Relaxed point defects in Sb8Se9S3 (P-1)

Each is one defect in a periodic cell, named by the atoms that it adds and removes. Nearby atoms may have rearranged, and its site needn't be the most stable one. Unless it was free, the lattice is the bulk crystal's, which may come from another functional.

Ni in place of one Sb atom (NiS12Sb31Se36, atomic moments summing to 0.9 μB), loosely relaxed in r2SCAN+rVV10:
80
Lattice="3.9864 -0.0752 11.9269 7.8904 11.5431 -0.0121 -7.9058 11.5371 0.0012" pbc="T T T"
Sb -4.979 9.558 0.289
Sb -0.957 9.576 0.305
Sb 2.938 9.591 0.302
Sb -0.958 21.085 0.352
S 2.941 15.926 0.538
Se -0.973 4.24 0.637
S 2.967 4.413 0.568
Se -1.006 15.79 0.614
S -6.895 10.799 1.386
S 0.972 10.802 1.378
Se -2.977 10.912 1.503
Se 4.927 10.914 1.559
Sb -3.029 6.128 1.669
Sb 0.998 6.225 1.73
Sb -3.05 17.652 1.657
Sb 0.971 17.753 1.729
Se -1.032 7.991 2.439
Se 2.955 8.012 2.489
Se -1.019 19.526 2.474
Se 2.953 19.551 2.471
Se 1.012 13.64 3.373
Se -2.955 13.694 3.397
Se 0.67 1.876 3.659
Se 5.297 13.507 3.655
Sb -5.053 11.842 4.243
Sb -0.992 11.878 4.169
Sb 3.205 11.86 4.235
Se 2.904 4.953 4.367
Se -0.976 5.1 4.411
Se 3.021 16.514 4.356
Se -0.989 16.67 4.385
Ni 6.901 12.047 4.715
Se 1.036 9.946 5.311
Se 8.578 10.363 5.272
S 5.288 10.564 5.335
S -2.969 10.043 5.418
Sb -2.945 15.206 5.545
Sb 0.971 15.193 5.496
Sb 0.94 3.713 5.655
Sb 4.973 15.303 5.678
Sb -0.981 7.794 6.226
Sb 3.022 7.721 6.304
Sb 6.896 7.665 6.313
Sb 2.933 19.335 6.312
S -0.98 12.863 6.416
Se 2.995 1.472 6.571
Se 2.954 13.032 6.564
S 6.939 13.031 6.773
Se 1.037 6.4 7.431
Se 4.877 17.953 7.438
Se 4.961 6.315 7.528
Se 0.974 17.911 7.478
Sb -2.93 11.113 7.626
Sb 1.008 11.059 7.66
Sb 5.075 11.393 7.719
Sb 8.775 11.303 7.759
Se -0.976 9.24 8.434
Se 3.069 9.368 8.368
Se 6.886 9.362 8.419
Se 2.902 20.919 8.405
Se 1.032 3.419 9.45
Se 1.01 14.961 9.402
Se 4.978 15.001 9.441
Se 5.011 3.436 9.457
Sb 3.013 5.223 10.188
Sb 7.017 5.322 10.24
Sb 2.966 16.77 10.158
Sb 7.019 16.867 10.236
Se -0.955 12.046 10.361
Se 6.956 12.072 10.465
S 2.985 12.171 10.528
S 10.894 12.18 10.552
S 1.021 7.02 11.335
Se 4.971 7.183 11.27
S 1.016 18.58 11.34
Se 4.952 18.727 11.27
Sb 4.96 1.867 11.59
Sb 1.035 13.401 11.59
Sb 4.903 13.469 11.591
Sb 8.979 13.448 11.653

Ni in place of one Sb atom (NiS12Sb31Se36, charge +2, atomic moments summing to 0.7 μB), loosely relaxed in r2SCAN+rVV10:
80
Lattice="3.9864 -0.0752 11.9269 7.8904 11.5431 -0.0121 -7.9058 11.5371 0.0012" pbc="T T T"
Sb -0.957 9.509 0.345
Sb 2.94 9.542 0.33
Sb -4.991 9.53 0.357
Sb -0.958 21.114 0.381
S 2.921 4.47 0.462
Se -0.955 4.257 0.601
Se -0.992 15.736 0.649
S 2.988 15.897 0.565
S -6.916 10.8 1.447
S 0.993 10.775 1.382
Sb 1.038 6.183 1.521
Se -2.975 10.889 1.556
Se 4.945 10.91 1.592
Sb -2.997 17.641 1.64
Sb -3.005 6.116 1.672
Sb 1.002 17.689 1.755
Se -0.969 7.932 2.462
Se 2.941 7.919 2.503
Se -1.02 19.468 2.482
Se 2.951 19.512 2.521
Se 1.677 3.852 3.444
Se 0.998 13.714 3.449
Se -2.967 13.675 3.494
Se 5.005 13.718 3.554
Sb -0.944 11.894 4.166
Sb 2.94 11.961 4.192
Sb -4.811 11.73 4.335
Sb 6.717 11.735 4.383
Se -1.135 5.166 4.505
Se -0.998 16.53 4.503
Se 3.017 16.572 4.484
Se 3.248 5.085 4.71
Ni 1.022 4.927 5.301
Se 0.948 10.015 5.315
S -3.084 10.194 5.333
S 5.004 10.163 5.387
Se 0.983 21.397 5.37
Sb 1.019 15.305 5.663
Sb -2.819 14.877 5.828
Sb 4.979 15.262 5.774
Sb -1.178 7.611 6.197
Sb 6.865 7.611 6.232
Sb 2.934 19.188 6.314
Sb 2.882 7.939 6.358
S -1.004 12.849 6.45
Se 2.809 1.49 6.553
S 6.935 12.808 6.592
Se 2.947 12.941 6.601
Se 0.9 6.254 7.19
Se 4.778 6.301 7.363
Se 0.956 17.87 7.485
Se 4.885 17.841 7.594
Sb 8.825 10.954 7.738
Sb -3.059 11.134 7.684
Sb 0.901 11.064 7.717
Sb 5.055 11.268 7.68
Se 6.827 9.193 8.427
Se -1.088 9.255 8.369
Se 2.901 9.328 8.519
Se 2.984 20.788 8.48
Se 1.046 3.413 9.394
Se 5.016 3.433 9.427
Se 1.016 14.955 9.43
Se 5.012 14.942 9.461
Sb 3.017 5.197 10.114
Sb 7.055 5.382 10.146
Sb 3.021 16.719 10.198
Sb 7.002 16.854 10.265
Se -0.951 12.014 10.367
Se 6.965 12.016 10.407
S 10.925 12.134 10.531
S 2.985 12.151 10.543
Se 4.987 7.288 11.112
S 1.015 7.035 11.346
S 1.036 18.552 11.312
Se 4.974 18.684 11.312
Sb 4.973 1.849 11.562
Sb 1.042 13.371 11.592
Sb 4.94 13.399 11.603
Sb 8.974 13.426 11.555

V in place of one Sb atom (S12Sb31Se36V, charge +2), relaxed in r2SCAN+rVV10:
80
Lattice="3.9864 -0.0752 11.9269 7.8904 11.5431 -0.0121 -7.9058 11.5371 0.0012" pbc="T T T"
Sb -4.987 9.58 0.304
Sb -0.949 9.59 0.333
Sb 2.946 9.626 0.332
Sb -0.972 21.124 0.365
S 2.967 4.388 0.549
S 2.951 15.951 0.547
Se -0.97 4.235 0.625
Se -1.003 15.779 0.616
S -6.907 10.828 1.391
S 0.981 10.835 1.406
Se -2.977 10.943 1.508
Sb -3.024 6.136 1.643
Se 4.932 10.95 1.589
Sb -3.042 17.659 1.64
Sb 1.001 6.243 1.709
Sb 0.971 17.774 1.709
Se -1.015 8.006 2.449
Se 2.962 8.014 2.494
Se -1.032 19.528 2.468
Se 2.952 19.559 2.47
Se 1.022 13.64 3.444
Se -2.943 13.695 3.442
Se 0.691 1.919 3.647
Se 5.266 13.55 3.693
Sb -1.025 11.8 4.194
Sb -4.985 11.912 4.259
Sb 3.093 11.972 4.313
Se 2.963 5.014 4.398
Se -0.978 5.129 4.368
Se -0.983 16.631 4.398
Se 2.973 16.57 4.394
V 6.872 12.151 4.936
Se 8.608 10.331 5.24
Se 1.055 10.008 5.296
S 5.252 10.514 5.333
S -2.983 10.147 5.372
Sb 0.959 3.8 5.622
Sb -2.953 15.201 5.62
Sb 0.976 15.201 5.589
Sb 4.966 15.449 5.7
Sb 6.893 7.543 6.191
Sb 3.035 7.641 6.205
Sb -0.96 7.825 6.189
Sb 2.921 19.221 6.208
S -0.973 12.813 6.469
Se 2.967 1.488 6.616
Se 2.968 13.051 6.673
S 6.938 13.164 6.757
Se 1.032 6.416 7.407
Se 0.977 17.887 7.445
Se 4.897 17.949 7.417
Se 4.956 6.297 7.489
Sb -2.908 11.189 7.617
Sb 0.958 11.119 7.668
Sb 8.898 10.984 7.795
Sb 4.938 11.052 7.784
Se 6.894 9.21 8.406
Se -0.997 9.254 8.396
Se 3.024 9.284 8.387
Se 2.952 20.815 8.394
Se 1.024 3.435 9.432
Se 5.001 3.442 9.418
Se 1.022 14.973 9.372
Se 4.995 15.013 9.449
Sb 3.001 5.225 10.189
Sb 7.014 5.326 10.247
Sb 2.978 16.773 10.176
Sb 7.011 16.871 10.238
Se -0.948 12.036 10.331
Se 6.956 12.05 10.423
S 3.023 12.163 10.491
S 10.871 12.164 10.503
S 1.036 7.044 11.327
Se 4.979 7.202 11.259
S 1.009 18.579 11.327
Se 4.951 18.75 11.261
Sb 4.947 1.871 11.534
Sb 1.05 13.411 11.536
Sb 4.931 13.435 11.577
Sb 8.968 13.425 11.618

V in place of one Sb atom (S12Sb31Se36V, atomic moments summing to 1.8 μB), loosely relaxed in r2SCAN+rVV10:
80
Lattice="3.9864 -0.0752 11.9269 7.8904 11.5431 -0.0121 -7.9058 11.5371 0.0012" pbc="T T T"
Sb -4.979 9.559 0.298
Sb -0.953 9.575 0.315
Sb 2.937 9.594 0.313
Sb -0.962 21.099 0.339
S 2.951 15.934 0.547
Se -0.973 4.249 0.634
S 2.96 4.408 0.567
Se -1.003 15.798 0.62
S -6.905 10.81 1.38
S 0.974 10.811 1.39
Se -2.972 10.925 1.505
Se 4.943 10.92 1.567
Sb -3.026 6.132 1.668
Sb 1.001 6.226 1.728
Sb -3.048 17.659 1.659
Sb 0.976 17.755 1.721
Se -1.024 7.997 2.448
Se 2.954 8.02 2.498
Se -1.021 19.526 2.459
Se 2.954 19.56 2.477
Se 1.006 13.644 3.413
Se -2.935 13.722 3.42
Se 0.818 2.017 3.548
Se 5.172 13.573 3.558
Sb -5.009 11.924 4.179
Sb -0.988 11.854 4.208
Sb 3.184 11.868 4.261
Se -0.964 5.107 4.387
Se 2.962 5.051 4.412
Se 2.97 16.577 4.386
Se -0.989 16.673 4.396
V 6.885 12.065 4.721
Se 8.665 10.219 5.202
Se 1.013 9.948 5.341
S -2.951 10.057 5.424
S 5.168 10.455 5.409
Sb 0.966 15.199 5.531
Sb 0.978 3.713 5.611
Sb -2.953 15.241 5.58
Sb 4.973 15.34 5.623
Sb -0.971 7.831 6.246
Sb 6.876 7.646 6.277
Sb 3.019 7.705 6.306
Sb 2.948 19.256 6.275
Se 2.988 1.462 6.549
S -0.981 12.84 6.463
Se 2.947 13.02 6.598
S 6.906 13.057 6.716
Se 1.031 6.416 7.448
Se 4.887 17.914 7.444
Se 4.952 6.317 7.54
Se 0.96 17.916 7.469
Sb -2.925 11.142 7.621
Sb 0.988 11.083 7.685
Sb 8.845 11.09 7.671
Sb 4.996 11.276 7.769
Se 6.887 9.307 8.422
Se 3.039 9.353 8.417
Se 2.918 20.865 8.409
Se -1.002 9.25 8.462
Se 1.026 3.425 9.443
Se 5.006 3.44 9.444
Se 1.016 14.969 9.409
Se 4.99 14.998 9.454
Sb 3.003 5.221 10.179
Sb 7.02 5.331 10.249
Sb 2.981 16.765 10.16
Sb 7.015 16.866 10.238
Se -0.951 12.059 10.363
Se 6.96 12.068 10.456
S 2.996 12.178 10.532
S 10.883 12.176 10.534
S 1.026 7.032 11.34
Se 4.976 7.198 11.274
S 1.011 18.583 11.34
Se 4.958 18.738 11.269
Sb 4.945 1.879 11.577
Sb 1.038 13.405 11.595
Sb 4.924 13.448 11.603
Sb 8.975 13.442 11.641

V in place of one Sb atom (S12Sb31Se36V, charge -2, atomic moments summing to 1.8 μB), loosely relaxed in r2SCAN+rVV10:
80
Lattice="3.9864 -0.0752 11.9269 7.8904 11.5431 -0.0121 -7.9058 11.5371 0.0012" pbc="T T T"
Sb -4.994 9.543 0.295
Sb -0.985 9.619 0.342
Sb 2.913 9.736 0.28
Sb -0.975 21.13 0.335
S 2.926 4.425 0.609
Se -1.014 15.776 0.639
S 2.926 15.942 0.6
Se -0.992 4.287 0.707
S -6.924 10.803 1.411
S 0.966 10.825 1.453
Se -3.006 10.911 1.572
Se 4.922 10.894 1.648
Sb -3.023 6.168 1.697
Sb -3.073 17.685 1.703
Sb 0.985 17.767 1.742
Sb 0.964 6.235 1.773
Se -1.03 8.027 2.481
Se 2.954 8.018 2.493
Se -1.034 19.534 2.454
Se 2.922 19.579 2.498
Se 1.112 2.365 3.337
Se 4.908 13.925 3.389
Se -2.879 13.756 3.461
Se 0.916 13.769 3.507
Sb 6.949 12.209 4.245
Sb -0.941 11.85 4.293
Sb -4.96 12.04 4.259
Sb 2.996 12.025 4.299
Se 3.01 4.985 4.447
Se -0.966 5.076 4.357
Se -1.03 16.687 4.378
Se 2.898 16.712 4.452
Se 1.119 10.118 5.33
Se 0.925 21.741 5.332
S -3.008 10.214 5.398
S 5.081 10.521 5.4
V 0.918 3.637 5.541
Sb 3.494 7.321 5.68
Sb -3.009 15.085 5.712
Sb 4.972 15.248 5.652
Sb 0.993 15.411 5.711
Sb 6.443 7.383 5.836
Sb -0.802 7.182 6.093
S 7.129 13.541 6.325
Sb 2.915 19.157 6.308
Se 2.777 1.857 6.516
S -1.027 12.868 6.548
Se 2.983 13.217 6.613
Se 0.812 5.54 7.307
Se 1.114 17.801 7.545
Se 4.982 17.97 7.483
Se 4.907 6.234 7.624
Sb -2.695 11.053 7.65
Sb 8.836 10.877 7.825
Sb 1.123 10.994 7.778
Sb 4.997 11.074 7.806
Se -0.827 9.222 8.417
Se 6.847 9.209 8.437
Se 3.124 9.333 8.422
Se 2.923 20.799 8.507
Se 4.957 3.422 9.525
Se 0.97 14.959 9.483
Se 4.986 14.974 9.455
Se 1.006 3.328 9.577
Sb 2.949 5.194 10.223
Sb 2.871 16.811 10.165
Sb 6.985 16.781 10.231
Sb 6.944 5.333 10.281
Se -0.979 12.078 10.447
Se 6.974 12.09 10.567
S 2.978 12.236 10.667
S 10.867 12.169 10.656
Se 4.94 7.195 11.301
S 1.003 18.547 11.334
Se 4.949 18.761 11.277
S 0.997 7.077 11.371
Sb 4.943 1.861 11.688
Sb 1.02 13.462 11.704
Sb 4.897 13.573 11.69
Sb 8.966 13.425 11.805

V in place of one Sb atom (S12Sb31Se36V, charge -4, atomic moments summing to 2.1 μB), loosely relaxed in r2SCAN+rVV10:
80
Lattice="3.9864 -0.0752 11.9269 7.8904 11.5431 -0.0121 -7.9058 11.5371 0.0012" pbc="T T T"
Sb -0.964 9.683 0.267
Sb 3.041 9.696 0.278
S 2.97 4.319 0.543
S 3.051 15.652 0.487
Se -0.888 4.132 0.623
Se -0.919 15.616 0.632
S 1.028 10.733 1.373
S -6.818 10.943 1.527
Se -2.74 11.009 1.577
Se 4.745 11.06 1.634
Sb 1.086 6.142 1.658
Sb -3.033 6.274 1.723
Sb -2.817 17.831 1.734
Sb 1.037 17.857 1.88
Se -1.014 7.956 2.391
Se -0.904 19.6 2.387
Se 3.073 7.979 2.455
Se 2.982 19.579 2.452
Se 0.913 13.659 3.438
Se 0.921 2.199 3.48
Se -2.947 13.745 3.587
Se 4.838 13.738 3.585
Sb -1.132 11.789 4.241
Sb 2.948 11.84 4.19
Sb -4.981 11.948 4.25
Sb 6.814 11.886 4.295
Se 2.927 5.041 4.489
Se -1.1 5.09 4.466
Se -1.036 16.652 4.502
Se 2.887 16.595 4.566
Se 0.921 9.752 5.209
Se 0.942 21.562 5.333
S -3.036 10.157 5.424
S 4.884 10.185 5.424
Sb 0.899 15.144 5.629
Sb 0.942 3.687 5.7
Sb 4.893 15.34 5.769
Sb -3.033 15.364 5.797
Sb -1.026 7.827 6.182
Sb 6.876 7.665 6.268
Sb 2.866 7.869 6.305
Sb 2.932 19.203 6.394
S 6.884 12.908 6.529
Se 2.887 1.536 6.601
S -0.888 12.694 6.588
Se 2.713 12.841 6.654
Se 0.931 6.446 7.446
V 0.865 11.086 7.428
Se 4.894 6.366 7.543
Se 0.92 17.89 7.53
Se 4.878 17.89 7.585
Sb 8.748 11.106 7.71
Sb -2.858 11.159 7.688
Sb 4.777 11.165 7.699
Se -0.947 9.39 8.348
Se 6.806 9.287 8.424
Se 2.776 9.483 8.405
Se 2.915 20.896 8.469
Se 1.163 3.325 9.393
Se 5.048 3.443 9.394
Se 5.027 14.843 9.39
Se 1.043 14.879 9.458
Sb 3.039 5.209 10.088
Sb 3.085 16.654 10.191
Sb 7.069 16.736 10.245
Sb -0.782 16.837 10.235
Se -0.861 12.141 10.325
Se 7.033 12.049 10.409
S 3.158 0.707 10.577
S 3.069 12.143 10.578
Se 5.033 7.128 11.241
S 1.013 6.908 11.289
S 1.135 18.469 11.309
Se 5.05 18.474 11.283
Sb -1.435 9.874 11.625
Sb 5.023 13.497 11.64
Sb 5.041 2.204 11.726
Sb 1.188 13.339 11.748
Sb 8.938 13.45 11.727
Sb 3.545 21.523 11.663

V in place of one Sb atom (S12Sb31Se36V, charge -3, atomic moments summing to 2.5 μB), loosely relaxed in r2SCAN+rVV10:
80
Lattice="3.9864 -0.0752 11.9269 7.8904 11.5431 -0.0121 -7.9058 11.5371 0.0012" pbc="T T T"
Sb 5.499 13.154 0.117
Sb -4.705 9.471 0.171
Sb 2.967 9.685 0.184
Sb 0.537 1.483 0.255
Sb -0.873 9.554 0.271
Sb -0.903 20.895 0.257
S 2.971 4.536 0.589
Se -0.961 4.583 0.622
S 3.132 16.125 0.598
Se -0.89 15.881 0.651
S 1.107 10.896 1.349
S 0.928 22.334 1.354
Se 5.041 10.9 1.546
Se -2.882 10.982 1.466
Sb 1.114 6.315 1.684
Sb -2.867 6.369 1.69
Sb -2.974 17.7 1.656
Sb 1.139 17.777 1.697
Se 3.106 8.113 2.445
Se -0.875 8.166 2.505
Se -0.939 19.548 2.487
Se 2.951 19.728 2.509
Se 0.868 2.147 3.456
Se 0.85 13.595 3.487
Se -2.993 13.709 3.519
Se 4.771 13.673 3.527
Sb -4.979 11.926 4.229
Sb -1.11 11.732 4.283
Sb 2.767 11.721 4.284
Sb 6.737 11.909 4.286
Se -1.126 5.06 4.378
Se 2.878 5.074 4.427
Se -1.077 16.643 4.373
Se 2.833 16.59 4.406
Se 0.873 9.905 5.268
Se 0.9 21.549 5.332
S -3.113 10.139 5.417
S 4.811 10.122 5.47
Sb 0.9 3.718 5.635
Sb 0.861 15.245 5.58
Sb -3.057 15.33 5.65
Sb 4.836 15.291 5.629
Sb -1.127 7.718 6.209
Sb 6.795 7.773 6.258
Sb 2.859 7.921 6.327
Sb 2.849 19.295 6.315
S 6.811 12.925 6.516
Se 2.864 1.511 6.573
S -0.984 12.678 6.576
Se 2.644 12.808 6.683
Se 0.871 6.423 7.378
Se 0.86 17.904 7.419
Se 4.843 6.412 7.452
Se 4.818 17.866 7.462
V 0.744 11.093 7.594
Sb -2.898 11.105 7.689
Sb 8.737 11.079 7.703
Sb 4.736 11.159 7.735
Se -1.06 9.266 8.351
Se 6.788 9.271 8.44
Se 2.716 9.466 8.455
Se 2.851 20.828 8.456
Se 1.078 15.064 9.411
Se 1.168 3.405 9.45
Se 5.034 3.429 9.509
Se 5.168 15.046 9.496
Sb 3.111 5.153 10.014
Se -0.245 11.782 9.977
Sb 6.948 5.228 10.17
Sb 7.157 16.716 10.159
Sb 3.018 16.886 10.235
S 10.955 12.041 10.342
Se 6.975 12.035 10.381
S 3.235 12.311 10.514
Se 5.054 7.367 11.266
S 1.15 18.638 11.339
Se 5.06 18.829 11.272
S 1.091 7.477 11.433
Sb 1.149 13.285 11.499
Sb 5.176 13.381 11.651

V in place of one Sb atom (S12Sb31Se36V, charge -1, atomic moments summing to 2.5 μB), loosely relaxed in r2SCAN+rVV10:
80
Lattice="3.9864 -0.0752 11.9269 7.8904 11.5431 -0.0121 -7.9058 11.5371 0.0012" pbc="T T T"
Sb -4.968 9.55 0.303
Sb -0.956 9.565 0.312
Sb 2.939 9.569 0.326
Sb -0.957 21.092 0.324
S 2.959 15.938 0.544
Se -0.973 4.261 0.636
S 2.964 4.419 0.566
Se -1.007 15.807 0.619
S -6.905 10.797 1.378
S 0.975 10.8 1.38
Se -2.971 10.913 1.517
Se 4.968 10.92 1.564
Sb -3.031 6.121 1.684
Sb 0.995 6.226 1.745
Sb -3.041 17.649 1.675
Sb 0.972 17.747 1.734
Se -1.025 7.999 2.459
Se 2.961 8.022 2.511
Se -1.015 19.528 2.454
Se 2.948 19.556 2.483
Se 0.978 13.647 3.397
Se -2.947 13.705 3.418
Se 0.864 1.988 3.474
Se 5.096 13.622 3.506
Sb -5.031 11.876 4.201
Sb -0.999 11.876 4.23
Sb 3.175 11.871 4.215
Se -0.979 5.099 4.389
Se 2.953 5.052 4.415
Se 2.957 16.608 4.415
Se -0.998 16.691 4.389
V 6.881 11.902 4.477
Se 1.018 9.959 5.333
Se 8.734 10.178 5.305
S -2.948 10.051 5.437
S 5.091 10.367 5.374
Sb 0.958 3.655 5.533
Sb 0.954 15.219 5.504
Sb -2.948 15.249 5.557
Sb 4.942 15.257 5.584
Sb 6.91 7.731 6.327
Sb -0.979 7.776 6.289
Sb 2.978 19.341 6.344
Sb 2.993 7.746 6.366
Se 2.983 1.465 6.55
S -0.983 12.862 6.471
Se 2.943 13.035 6.547
S 6.934 12.947 6.653
Se 4.96 6.344 7.532
Se 1.017 6.37 7.456
Se 0.981 17.934 7.476
Se 4.911 17.919 7.478
Sb -2.938 11.108 7.641
Sb 1.001 11.055 7.683
Sb 8.789 11.263 7.706
Sb 5.049 11.354 7.671
Se 6.875 9.365 8.435
Se -0.984 9.256 8.487
Se 3.028 9.362 8.451
Se 2.935 20.905 8.457
Se 1.019 14.972 9.424
Se 4.981 14.987 9.441
Se 1.043 3.43 9.452
Se 5.011 3.441 9.451
Sb 3.017 5.224 10.17
Sb 7.022 5.336 10.239
Sb 2.995 16.768 10.155
Sb 7.014 16.87 10.229
Se -0.95 12.069 10.381
Se 6.958 12.077 10.464
S 2.992 12.182 10.541
S 10.898 12.19 10.552
S 1.019 7.02 11.348
Se 4.986 7.213 11.29
Se 4.966 18.732 11.279
S 1.012 18.581 11.354
Sb 4.954 1.889 11.6
Sb 1.043 13.402 11.612
Sb 4.92 13.455 11.604
Sb 8.975 13.443 11.652

V in place of one Sb atom (S12Sb31Se36V, charge +1, atomic moments summing to 1 μB), loosely relaxed in r2SCAN+rVV10:
80
Lattice="3.9864 -0.0752 11.9269 7.8904 11.5431 -0.0121 -7.9058 11.5371 0.0012" pbc="T T T"
Sb -4.981 9.572 0.3
Sb -0.95 9.595 0.32
Sb 2.944 9.613 0.318
Sb -0.963 21.106 0.36
S 2.948 15.947 0.545
Se -0.97 4.239 0.629
S 2.967 4.394 0.557
Se -1 15.792 0.617
S -6.902 10.817 1.388
S 0.978 10.827 1.396
Se -2.971 10.933 1.508
Sb -3.025 6.135 1.65
Se 4.934 10.939 1.572
Sb -3.042 17.658 1.645
Sb 0.999 6.235 1.714
Sb 0.975 17.764 1.713
Se -1.019 8.002 2.439
Se 2.956 8.017 2.487
Se -1.026 19.525 2.471
Se 2.957 19.56 2.472
Se -2.954 13.703 3.432
Se 1.011 13.652 3.423
Se 0.743 1.947 3.616
Se 5.218 13.575 3.641
Sb -1.008 11.835 4.193
Sb -5.022 11.889 4.231
Sb 3.149 11.925 4.237
Se 2.974 5.041 4.39
Se -0.976 5.123 4.372
Se -0.992 16.648 4.405
Se 2.959 16.594 4.381
V 6.89 12.181 4.915
Se 1.02 9.96 5.325
Se 8.622 10.291 5.26
S 5.227 10.474 5.332
S -2.946 10.067 5.422
Sb 0.971 3.803 5.613
Sb -2.955 15.203 5.598
Sb 0.973 15.201 5.557
Sb 4.95 15.423 5.665
Sb 3.038 7.648 6.233
Sb 6.892 7.579 6.236
Sb -0.97 7.886 6.202
Sb 2.922 19.232 6.241
S -0.976 12.825 6.465
Se 2.981 1.449 6.593
Se 2.953 13.009 6.609
S 6.939 13.206 6.756
Se 1.04 6.411 7.402
Se 4.88 17.939 7.419
Se 4.953 6.298 7.516
Se 0.97 17.887 7.464
Sb -2.911 11.16 7.629
Sb 0.97 11.117 7.664
Sb 4.941 11.092 7.732
Sb 8.894 11.008 7.777
Se -0.987 9.244 8.441
Se 6.887 9.231 8.425
Se 3.034 9.308 8.388
Se 2.941 20.826 8.416
Se 1.022 3.431 9.44
Se 5.003 3.439 9.435
Se 1.024 14.965 9.388
Se 4.989 15.013 9.453
Sb 3 5.222 10.185
Sb 7.019 5.325 10.248
Sb 2.978 16.773 10.166
Sb 7.016 16.871 10.236
Se -0.948 12.047 10.353
Se 6.956 12.062 10.436
S 3.012 12.167 10.509
S 10.875 12.17 10.526
S 1.033 7.04 11.33
Se 4.979 7.194 11.263
S 1.007 18.587 11.334
Se 4.952 18.749 11.264
Sb 4.945 1.876 11.56
Sb 1.048 13.409 11.565
Sb 4.929 13.441 11.584
Sb 8.965 13.43 11.633
